Relaxed surfaces of Al2Se3 (Imm2)

Miller indices refer to the conventional cell with roughly a = 3.9 Å, b = 11.8 Å, c = 5.5 Å. A slab's termination, or an adsorbate's site, needn't be the most stable one. Unless it was free, the lattice is the bulk crystal's, which may come from another functional.

A (100) slab (18 Al and 27 Se atoms), relaxed in r2SCAN with the first 15 atoms held:
45
Lattice="5.6436 0 0 0 11.6639 0 0 0 29.3284" pbc="T T F"
Se 4.214 0 12.738
Al 2.84 1.863 12.738
Se 4.168 3.903 12.738
Se 4.168 7.761 12.738
Al 2.84 9.801 12.738
Se 1.346 1.929 14.664
Al 0.018 3.969 14.664
Se 1.392 5.832 14.664
Al 0.018 7.695 14.664
Se 1.346 9.735 14.664
Se 4.214 0 16.59
Al 2.84 1.863 16.59
Se 4.168 3.903 16.59
Se 4.168 7.761 16.59
Al 2.84 9.801 16.59
Se 0.399 5.832 5.96
Se 1.447 2.166 6.838
Se 1.447 9.498 6.838
Al 0.212 4.015 7.361
Al 0.212 7.649 7.361
Se 4.155 0 8.693
Al 2.736 1.832 8.769
Al 2.736 9.832 8.769
Se 4.096 3.913 8.969
Se 4.096 7.751 8.969
Se 1.341 5.832 10.504
Se 1.352 1.924 10.818
Al 0 3.929 10.821
Al 0 7.735 10.821
Se 1.352 9.74 10.818
Se 1.352 1.924 18.511
Al 0 3.929 18.508
Al 0 7.735 18.508
Se 1.352 9.74 18.511
Se 1.341 5.832 18.825
Se 4.096 3.913 20.359
Se 4.096 7.751 20.359
Se 4.155 0 20.635
Al 2.736 1.832 20.559
Al 2.736 9.832 20.559
Al 0.212 4.015 21.967
Al 0.212 7.649 21.967
Se 1.447 2.166 22.491
Se 1.447 9.498 22.491
Se 0.399 5.832 23.369
